Relaxed crystal structures

Y2GaGe (P21/m), relaxed in r2SCAN:
{"group": "P2_1/m", "cell": {"a": 5.802, "b": 3.986, "c": 8.436, "beta": 107.72}, "sites": [["Y", "2e", 0.2069, 0.25, 0.4283], ["Y", "2e", 0.7111, 0.25, 0.9315], ["Ga", "2e", 0.632, 0.25, 0.2892], ["Ge", "2e", 0.1348, 0.25, 0.7901]]}

Fe3GaSi2 (P-3m1), relaxed in PBEsol:
{"group": "P-3m1", "cell": {"a": 3.905, "c": 4.82}, "sites": [["Ga", "1a", 0, 0, 0], ["Si", "2d", "1/3", "2/3", 0.3308], ["Fe", "1b", 0, 0, 0.5], ["Fe", "2d", "1/3", "2/3", 0.821]]}

Fe3GaSi2 (P6/mmm), relaxed in PBEsol:
{"group": "P6/mmm", "cell": {"a": 4.89, "c": 3.778}, "sites": [["Fe", "3f", 0.5, 0, 0], ["Ga", "1a", 0, 0, 0], ["Si", "2d", "1/3", "2/3", 0.5]]}

Mn5Ga2Al (I4/mmm), relaxed in r2SCAN:
{"group": "I4/mmm", "cell": {"a": 3.949, "c": 14.4}, "sites": [["Mn", "2a", 0, 0, 0], ["Mn", "8g", 0, 0.5, 0.1267], ["Ga", "4e", 0, 0, 0.2493], ["Al", "2b", 0, 0, 0.5]]}

CeNiGa2 (Cmmm), relaxed in r2SCAN:
{"group": "Cmmm", "cell": {"a": 4.176, "b": 17.431, "c": 4.165}, "sites": [["Ce", "4i", 0, 0.3586, 0], ["Ni", "4j", 0, 0.0725, 0.5], ["Ga", "2a", 0, 0, 0], ["Ga", "2c", 0.5, 0, 0.5], ["Ga", "4j", 0, 0.2096, 0.5]]}

EuAg4Ga (Cmmm), relaxed in r2SCAN:
{"group": "Cmmm", "cell": {"a": 5.745, "b": 9.396, "c": 4.575}, "sites": [["Eu", "2a", 0, 0, 0], ["Ag", "4f", 0.25, 0.25, 0.5], ["Ag", "4i", 0, 0.3429, 0], ["Ga", "2c", 0.5, 0, 0.5]]}

EuAg4Ga (P-6m2), relaxed in r2SCAN:
{"group": "P-6m2", "cell": {"a": 5.686, "c": 4.465}, "sites": [["Eu", "1a", 0, 0, 0], ["Ga", "1c", "1/3", "2/3", 0], ["Ag", "1e", "2/3", "1/3", 0], ["Ag", "3k", 0.4983, 0.5017, 0.5]]}
